Relaxed structures from a DFT study of CH3CH(CH3)CH3 adsorbed on Al-terminated Al3Ta(110)

They can include metastable forms and reference structures, such as a clean host or a free molecule. Learned potentials proposed many of the starting structures, and made any amorphous part.

A slab (Al66C4H10Ta18), relaxed in rev-vdW-DF2 with the first 48 atoms held:
98
Lattice="10.8783 0 0 -2.7196 12.8247 0 0 0 27.5" pbc="T T F"
Al 1.36 2.138 6
Al 4.079 2.138 6
Al 6.799 2.138 6
Al 9.518 2.138 6
Al -1.36 6.412 6
Al 1.36 6.412 6
Al 4.079 6.412 6
Al 6.799 6.412 6
Al -1.36 10.687 6
Al 1.36 10.687 6
Al 4.079 10.687 6
Al 6.799 10.687 6
Al 0 0 7.36
Ta 2.72 0 7.36
Al 5.439 0 7.36
Ta 8.159 0 7.36
Ta 0 4.275 7.36
Al 2.72 4.275 7.36
Ta 5.439 4.275 7.36
Al 8.159 4.275 7.36
Al 0 8.55 7.36
Ta 2.72 8.55 7.36
Al 5.439 8.55 7.36
Ta 8.159 8.55 7.36
Al 1.36 2.138 8.72
Al 4.079 2.138 8.72
Al 6.799 2.138 8.72
Al 9.518 2.138 8.72
Al -1.36 6.412 8.72
Al 1.36 6.412 8.72
Al 4.079 6.412 8.72
Al 6.799 6.412 8.72
Al -1.36 10.687 8.72
Al 1.36 10.687 8.72
Al 4.079 10.687 8.72
Al 6.799 10.687 8.72
Ta 0 0 10.079
Al 2.72 0 10.079
Ta 5.439 0 10.079
Al 8.159 0 10.079
Al 0 4.275 10.079
Ta 2.72 4.275 10.079
Al 5.439 4.275 10.079
Ta 8.159 4.275 10.079
Ta 0 8.55 10.079
Al 2.72 8.55 10.079
Ta 5.439 8.55 10.079
Al 8.159 8.55 10.079
Al 1.36 2.138 11.412
Al 4.079 2.137 11.413
Al 6.799 2.138 11.412
Al 9.518 2.138 11.413
Al -1.36 6.412 11.413
Al 1.36 6.412 11.414
Al 4.079 6.412 11.41
Al 6.799 6.412 11.411
Al -1.36 10.687 11.413
Al 1.36 10.687 11.412
Al 4.079 10.688 11.41
Al 6.799 10.688 11.409
Ta 2.72 0 12.79
Ta 8.159 0 12.79
Ta 0 4.275 12.79
Ta 5.439 4.276 12.789
Ta 2.72 8.55 12.787
Ta 8.159 8.55 12.787
Al 0 0 13.005
Al 5.439 0.001 13.005
Al 2.719 4.275 13.004
Al 8.159 4.275 13.004
Al 0 8.55 13.004
Al 5.439 8.55 13.001
Al 4.079 6.413 14.046
Al 6.799 6.413 14.046
Al 4.079 10.687 14.045
Al 6.799 10.687 14.045
Al 1.36 2.138 14.051
Al 4.079 2.138 14.051
Al 6.799 2.138 14.051
Al 9.518 2.138 14.051
Al -1.36 6.414 14.053
Al 1.36 6.414 14.053
Al -1.36 10.686 14.051
Al 1.36 10.686 14.051
H 5.436 8.606 16.086
C 5.436 8.637 17.195
H 7.612 8.826 17.271
H 3.271 8.925 17.268
H 4.205 10.442 17.269
H 6.75 10.383 17.269
H 6.28 6.624 17.354
H 4.5 6.666 17.354
C 6.715 9.346 17.641
C 4.19 9.404 17.64
C 5.403 7.194 17.701
H 4.131 9.446 18.74
H 6.774 9.387 18.742
H 5.402 7.168 18.804

A slab (Al66C4H10Ta18), relaxed in rev-vdW-DF2 with the first 48 atoms held:
98
Lattice="10.8783 0 0 -2.7196 12.8247 0 0 0 27.5" pbc="T T F"
Al 1.36 2.138 6
Al 4.079 2.138 6
Al 6.799 2.138 6
Al 9.518 2.138 6
Al -1.36 6.412 6
Al 1.36 6.412 6
Al 4.079 6.412 6
Al 6.799 6.412 6
Al -1.36 10.687 6
Al 1.36 10.687 6
Al 4.079 10.687 6
Al 6.799 10.687 6
Al 0 0 7.36
Ta 2.72 0 7.36
Al 5.439 0 7.36
Ta 8.159 0 7.36
Ta 0 4.275 7.36
Al 2.72 4.275 7.36
Ta 5.439 4.275 7.36
Al 8.159 4.275 7.36
Al 0 8.55 7.36
Ta 2.72 8.55 7.36
Al 5.439 8.55 7.36
Ta 8.159 8.55 7.36
Al 1.36 2.138 8.72
Al 4.079 2.138 8.72
Al 6.799 2.138 8.72
Al 9.518 2.138 8.72
Al -1.36 6.412 8.72
Al 1.36 6.412 8.72
Al 4.079 6.412 8.72
Al 6.799 6.412 8.72
Al -1.36 10.687 8.72
Al 1.36 10.687 8.72
Al 4.079 10.687 8.72
Al 6.799 10.687 8.72
Ta 0 0 10.079
Al 2.72 0 10.079
Ta 5.439 0 10.079
Al 8.159 0 10.079
Al 0 4.275 10.079
Ta 2.72 4.275 10.079
Al 5.439 4.275 10.079
Ta 8.159 4.275 10.079
Ta 0 8.55 10.079
Al 2.72 8.55 10.079
Ta 5.439 8.55 10.079
Al 8.159 8.55 10.079
Al 1.36 2.138 11.409
Al 4.08 2.137 11.411
Al 6.799 2.137 11.412
Al 9.519 2.138 11.414
Al -1.36 6.412 11.413
Al 1.36 6.412 11.411
Al 4.08 6.413 11.41
Al 6.799 6.413 11.414
Al -1.36 10.687 11.413
Al 1.36 10.687 11.412
Al 4.08 10.688 11.413
Al 6.799 10.687 11.412
Ta 2.72 0.001 12.79
Ta 8.159 0 12.79
Ta 0.001 4.275 12.789
Ta 5.44 4.275 12.787
Ta 2.72 8.55 12.789
Ta 8.159 8.55 12.79
Al 0 0 13.005
Al 5.44 0 13.004
Al 2.721 4.275 13.001
Al 8.159 4.275 13.004
Al 0 8.55 13.005
Al 5.44 8.55 13.003
Al 1.361 2.139 14.047
Al 4.081 2.138 14.046
Al 1.361 6.412 14.046
Al 4.081 6.412 14.046
Al 6.799 2.139 14.052
Al 9.519 2.139 14.052
Al -1.359 6.411 14.052
Al 6.799 6.412 14.052
Al -1.359 10.688 14.052
Al 1.36 10.688 14.052
Al 4.079 10.687 14.051
Al 6.799 10.688 14.051
H 2.765 4.318 16.125
C 2.787 4.314 17.234
H 2.5 2.148 17.346
H 4.758 3.368 17.287
H 4.81 5.143 17.293
H 0.984 3.087 17.36
H 1.059 5.645 17.375
H 2.626 6.494 17.358
C 2.029 3.075 17.711
C 4.253 4.27 17.669
C 2.104 5.593 17.721
H 2.011 3.029 18.813
H 4.333 4.263 18.768
H 2.094 5.634 18.823

A slab (Al66C4H10Ta18), relaxed in rev-vdW-DF2 with the first 48 atoms held:
98
Lattice="10.8783 0 0 -2.7196 12.8247 0 0 0 27.5" pbc="T T F"
Al 1.36 2.138 6
Al 4.079 2.138 6
Al 6.799 2.138 6
Al 9.518 2.138 6
Al -1.36 6.412 6
Al 1.36 6.412 6
Al 4.079 6.412 6
Al 6.799 6.412 6
Al -1.36 10.687 6
Al 1.36 10.687 6
Al 4.079 10.687 6
Al 6.799 10.687 6
Al 0 0 7.36
Ta 2.72 0 7.36
Al 5.439 0 7.36
Ta 8.159 0 7.36
Ta 0 4.275 7.36
Al 2.72 4.275 7.36
Ta 5.439 4.275 7.36
Al 8.159 4.275 7.36
Al 0 8.55 7.36
Ta 2.72 8.55 7.36
Al 5.439 8.55 7.36
Ta 8.159 8.55 7.36
Al 1.36 2.138 8.72
Al 4.079 2.138 8.72
Al 6.799 2.138 8.72
Al 9.518 2.138 8.72
Al -1.36 6.412 8.72
Al 1.36 6.412 8.72
Al 4.079 6.412 8.72
Al 6.799 6.412 8.72
Al -1.36 10.687 8.72
Al 1.36 10.687 8.72
Al 4.079 10.687 8.72
Al 6.799 10.687 8.72
Ta 0 0 10.079
Al 2.72 0 10.079
Ta 5.439 0 10.079
Al 8.159 0 10.079
Al 0 4.275 10.079
Ta 2.72 4.275 10.079
Al 5.439 4.275 10.079
Ta 8.159 4.275 10.079
Ta 0 8.55 10.079
Al 2.72 8.55 10.079
Ta 5.439 8.55 10.079
Al 8.159 8.55 10.079
Al 1.36 2.137 11.412
Al 4.079 2.138 11.413
Al 6.799 2.137 11.412
Al 9.518 2.138 11.413
Al -1.36 6.412 11.412
Al 1.36 6.412 11.414
Al 4.08 6.412 11.409
Al 6.799 6.412 11.412
Al -1.36 10.687 11.414
Al 1.36 10.687 11.413
Al 4.079 10.687 11.411
Al 6.799 10.688 11.411
Ta 2.72 0 12.79
Ta 8.159 0 12.789
Ta 0 4.275 12.79
Ta 5.439 4.275 12.79
Ta 2.72 8.55 12.789
Ta 8.159 8.55 12.787
Al 0 0 13.004
Al 5.439 0 13.005
Al 2.719 4.275 13.005
Al 8.159 4.275 13.004
Al 0 8.55 13.004
Al 5.44 8.55 13.002
Al 4.08 6.413 14.046
Al 6.8 6.413 14.047
Al 4.08 10.687 14.047
Al 6.799 10.687 14.048
Al 1.36 2.137 14.051
Al 4.08 2.138 14.051
Al 6.799 2.137 14.051
Al 9.518 2.137 14.051
Al -1.36 6.413 14.052
Al 1.36 6.414 14.052
Al -1.36 10.686 14.052
Al 1.36 10.686 14.052
H 5.408 8.533 16.143
H 5.107 6.358 17.345
H 3.594 7.302 17.34
C 5.404 8.524 17.253
H 3.68 9.865 17.345
H 7.37 7.571 17.354
H 7.427 9.347 17.359
H 5.252 10.703 17.389
C 4.632 7.284 17.708
C 6.859 8.475 17.721
C 4.712 9.804 17.726
H 4.596 7.231 18.809
H 6.913 8.47 18.823
H 4.664 9.836 18.828

A slab (Al66C4H10Ta18), relaxed in rev-vdW-DF2 with the first 48 atoms held:
98
Lattice="10.8783 0 0 -2.7196 12.8247 0 0 0 27.5" pbc="T T F"
Al 1.36 2.138 6
Al 4.079 2.138 6
Al 6.799 2.138 6
Al 9.518 2.138 6
Al -1.36 6.412 6
Al 1.36 6.412 6
Al 4.079 6.412 6
Al 6.799 6.412 6
Al -1.36 10.687 6
Al 1.36 10.687 6
Al 4.079 10.687 6
Al 6.799 10.687 6
Al 0 0 7.36
Ta 2.72 0 7.36
Al 5.439 0 7.36
Ta 8.159 0 7.36
Ta 0 4.275 7.36
Al 2.72 4.275 7.36
Ta 5.439 4.275 7.36
Al 8.159 4.275 7.36
Al 0 8.55 7.36
Ta 2.72 8.55 7.36
Al 5.439 8.55 7.36
Ta 8.159 8.55 7.36
Al 1.36 2.138 8.72
Al 4.079 2.138 8.72
Al 6.799 2.138 8.72
Al 9.518 2.138 8.72
Al -1.36 6.412 8.72
Al 1.36 6.412 8.72
Al 4.079 6.412 8.72
Al 6.799 6.412 8.72
Al -1.36 10.687 8.72
Al 1.36 10.687 8.72
Al 4.079 10.687 8.72
Al 6.799 10.687 8.72
Ta 0 0 10.079
Al 2.72 0 10.079
Ta 5.439 0 10.079
Al 8.159 0 10.079
Al 0 4.275 10.079
Ta 2.72 4.275 10.079
Al 5.439 4.275 10.079
Ta 8.159 4.275 10.079
Ta 0 8.55 10.079
Al 2.72 8.55 10.079
Ta 5.439 8.55 10.079
Al 8.159 8.55 10.079
Al 1.359 2.137 11.411
Al 4.079 2.138 11.411
Al 6.799 2.137 11.413
Al 9.518 2.137 11.414
Al -1.36 6.412 11.412
Al 1.359 6.413 11.411
Al 4.079 6.412 11.408
Al 6.799 6.412 11.414
Al -1.36 10.687 11.413
Al 1.36 10.687 11.412
Al 4.079 10.687 11.413
Al 6.799 10.687 11.412
Ta 2.72 0 12.79
Ta 8.159 0 12.79
Ta 0 4.275 12.787
Ta 5.439 4.276 12.788
Ta 2.719 8.55 12.79
Ta 8.159 8.55 12.79
Al 0 0.001 13.004
Al 5.439 0 13.005
Al 2.719 4.275 13.002
Al 8.159 4.275 13.004
Al -0.001 8.55 13.004
Al 5.439 8.55 13.005
Al 1.36 2.139 14.049
Al 4.079 2.139 14.048
Al 1.359 6.412 14.045
Al 4.079 6.412 14.044
Al 6.799 2.139 14.052
Al 9.519 2.139 14.053
Al -1.36 6.411 14.052
Al 6.799 6.411 14.052
Al -1.359 10.688 14.051
Al 1.36 10.687 14.051
Al 4.079 10.688 14.051
Al 6.799 10.687 14.051
H 2.818 4.414 16.116
C 2.815 4.43 17.227
H 4.322 2.851 17.347
H 0.69 3.923 17.314
H 4.786 5.371 17.317
H 1.016 5.671 17.315
H 3.428 6.528 17.314
H 2.643 2.253 17.372
C 3.305 3.065 17.713
C 1.38 4.698 17.683
C 3.76 5.543 17.681
H 3.333 3.032 18.815
H 1.319 4.713 18.784
H 3.799 5.596 18.782
